Relaxed structures: P-3m1 La2O3(0001) on P-3m1 SrZn2P2(0001)

1 cell of La2O3(0001) on 1 of SrZn2P2(0001), with [1-210] along [11-20]; the film is strained by +3.7% and +3.7% in the plane and −4.9% along its normal. The learned potential PET-MAD placed the film on the substrate, for up to three pairs of terminations. DFT then relaxed up to 6 Å on each side of the interface, with the rest of the substrate held and the rest of the film rigid, and the same atoms of each slab alone.

The interface (6 La, 9 O, 8 P, 4 Sr and 8 Zn atoms), relaxed in r2SCAN+rVV10:
35
Lattice="4.0681 0 0 -2.034 3.523 0 0 0 57.6" pbc="T T F"
Zn 2.032 1.176 6.991
P -0.003 2.349 7.338
Sr 4.066 0.001 9.404
P 2.033 1.174 11.339
Zn 0 2.349 12.003
Zn 2.034 1.174 13.846
P 0 2.349 14.513
Sr 0 0 16.464
P 2.034 1.174 18.415
Zn 0 2.349 19.082
Zn 2.034 1.174 20.925
P 0 2.349 21.592
Sr 0 0 23.543
P 2.034 1.174 25.494
Zn 0 2.349 26.161
Zn 2.034 1.174 28.004
P 0.001 2.349 28.672
Sr 0.001 0.001 30.619
P 2.035 1.176 32.589
Zn 0.002 2.35 33.185
O 0.002 2.351 35.213
La 2.036 1.178 35.688
O 0.004 0.002 37.094
La 0 2.353 38.486
O 2.036 1.178 39.084
O 0.002 2.353 40.865
La 2.036 1.179 41.464
O 0.002 0.003 42.87
La 0.002 2.353 44.275
O 2.036 1.178 44.875
O 0.002 2.356 46.637
La 2.038 1.176 47.25
O -0.001 0.014 48.63
La 0.009 2.35 50.081
O 2.041 1.179 50.611

The strained slab of P-3m1 La2O3(0001) alone (6 La and 9 O atoms), relaxed in r2SCAN+rVV10:
15
Lattice="4.0681 0 0 -2.034 3.523 0 0 0 28.8" pbc="T T F"
O 0.005 2.355 6.7
La 2.039 1.194 7.214
O 0.005 0.004 8.636
La 0.004 2.362 10.023
O 2.038 1.182 10.621
O 0.004 2.358 12.403
La 2.038 1.184 13.001
O 0.005 0.008 14.408
La 0.004 2.358 15.813
O 2.038 1.183 16.412
O 0.005 2.362 18.175
La 2.041 1.182 18.788
O 0.002 0.02 20.167
La 0.012 2.356 21.619
O 2.043 1.185 22.149
